Relaxed structures from a DFT study of the reaction C4H7O* → C3H7* + CO* at a full inhibitor layer of butanoic acid (bound by nPrCOOH → C4H7O* + O* + ½ H2; 3.9 per nm²) on bare Mo(110)

They can include metastable forms and reference structures, such as a clean host or a free molecule. Learned potentials proposed many of the starting structures, and made any amorphous part.

A slab (C24H42Mo88O12), relaxed in r2SCAN+rVV10 with the first 44 atoms held:
166
Lattice="12.9631 0 0 -6.1003 11.8623 0 0 0 27.5" pbc="T T F"
Mo 6.482 0 6
Mo 9.15 0.539 6
Mo 11.819 1.078 6
Mo 1.525 1.618 6
Mo 4.194 2.157 6
Mo 6.863 2.696 6
Mo 9.532 3.235 6
Mo -0.762 3.774 6
Mo 1.906 4.314 6
Mo 4.575 4.853 6
Mo 7.244 5.392 6
Mo -3.05 5.931 6
Mo -0.381 6.47 6
Mo 2.288 7.01 6
Mo 4.957 7.549 6
Mo 7.625 8.088 6
Mo -2.669 8.627 6
Mo 0 9.166 6
Mo 2.669 9.706 6
Mo 5.338 10.245 6
Mo -4.957 10.784 6
Mo -2.288 11.323 6
Mo 0 0 8.223
Mo 2.669 0.539 8.223
Mo 5.338 1.078 8.223
Mo 8.007 1.618 8.223
Mo 10.676 2.157 8.223
Mo 0.381 2.696 8.223
Mo 3.05 3.235 8.223
Mo 5.719 3.774 8.223
Mo 8.388 4.314 8.223
Mo -1.906 4.853 8.223
Mo 0.763 5.392 8.223
Mo 3.431 5.931 8.223
Mo 6.1 6.47 8.223
Mo 8.769 7.01 8.223
Mo -1.525 7.549 8.223
Mo 1.144 8.088 8.223
Mo 3.813 8.627 8.223
Mo 6.482 9.166 8.223
Mo -3.813 9.706 8.223
Mo -1.144 10.245 8.223
Mo 1.525 10.784 8.223
Mo 4.194 11.323 8.223
Mo 9.111 0.547 10.42
Mo 4.192 2.143 10.375
Mo 9.523 3.262 10.425
Mo -3.03 5.931 10.44
Mo 2.334 6.969 10.406
Mo 2.674 9.648 10.422
Mo 0.378 11.829 10.446
Mo 11.797 1.112 10.481
Mo 1.535 1.621 10.475
Mo 6.846 2.684 10.462
Mo -0.748 3.765 10.471
Mo 1.892 4.306 10.454
Mo 4.594 4.829 10.469
Mo 7.274 5.422 10.492
Mo -0.369 6.488 10.461
Mo 5.002 7.561 10.474
Mo 7.638 8.116 10.487
Mo -2.653 8.621 10.494
Mo -0.011 9.162 10.465
Mo 5.322 10.304 10.456
Mo -4.968 10.79 10.506
Mo -2.283 11.317 10.476
Mo 2.564 0.548 12.605
Mo 5.231 1.101 12.633
Mo 7.986 1.627 12.585
Mo 10.612 2.12 12.626
Mo 5.72 3.782 12.575
Mo -1.899 4.865 12.637
Mo 0.819 5.413 12.609
Mo 3.404 5.959 12.65
Mo 3.837 8.615 12.571
Mo 1.559 10.786 12.607
Mo 3.111 3.196 12.666
Mo 8.365 4.304 12.66
Mo 6.196 6.516 12.692
Mo 8.846 7.097 12.733
Mo -1.51 7.54 12.714
Mo 1.168 8.048 12.679
Mo -3.742 9.705 12.683
Mo 4.114 11.281 12.653
Mo -0.013 0.206 12.761
Mo 0.381 2.808 12.766
Mo 6.426 9.218 12.774
Mo -1.105 10.281 12.775
O 11.287 0.654 13.848
O -1.286 3.303 13.835
O 6.803 4.9 13.819
O 4.677 2.649 13.888
O 2.819 7.503 13.864
O 4.797 9.787 13.877
C 6.919 0.259 14.084
O 9.461 5.463 14.126
C -4.507 11.171 14.142
C 2.339 4.516 14.151
C 7.254 7.896 14.235
O 0.98 4.236 14.31
C -2.378 6.29 14.258
O 8.559 8.366 14.349
C 0.256 8.95 14.314
O 7.175 10.662 14.252
O -0.516 11.76 14.312
O -1.107 8.907 14.397
H 8.079 2.067 14.589
C 7.529 1.189 15.098
H 3.075 0.405 15.245
H 4.043 5.23 15.233
C 2.998 4.954 15.435
H 5.745 6.88 15.37
H 1.99 9.583 15.374
C -3.919 11.649 15.447
C 6.709 7.38 15.541
H 3.13 11.787 15.473
H 6.729 1.71 15.638
C 0.941 9.358 15.593
C -1.977 6.438 15.694
H -0.944 6.779 15.708
H 2.502 5.852 15.822
H 0.952 1.5 15.863
H 9.989 2.242 15.95
H 7.393 6.617 15.938
C 8.583 0.601 16.041
H -1.591 4.346 15.996
H 0.469 10.271 15.972
H -3.528 10.762 15.969
H 3.442 2.952 16.076
H -2.578 7.245 16.139
H 1.155 7.317 16.242
H 5.801 9.233 16.151
C 1.2 0.543 16.34
H -5.835 11.841 16.398
C 2.984 3.85 16.498
C -2.105 5.157 16.519
H 9.806 4.868 16.591
C 6.497 8.5 16.566
C 9.425 1.681 16.701
H 1.943 3.607 16.73
C 0.895 8.283 16.684
H 7.448 9.021 16.718
H 1.973 11.854 16.794
H -0.124 8.197 17.07
H 8.804 2.389 17.256
H 10.146 1.246 17.395
H 2.883 8.681 17.439
H 4.774 4.502 17.53
C 1.767 0.77 17.734
H 2.731 1.281 17.692
H 5.032 7.41 17.735
C 3.726 4.286 17.753
H -0.442 5.572 17.846
C 1.86 8.609 17.815
C -1.509 5.339 17.908
C 5.975 7.943 17.883
H 3.284 5.192 18.177
H -4.18 11.68 18.249
H 1.094 1.376 18.342
H 6.684 7.239 18.325
H 1.61 9.565 18.283
H -1.996 6.156 18.448
H 3.699 3.511 18.522
H -1.617 4.432 18.505
H 1.837 7.843 18.593
H 5.797 8.74 18.608
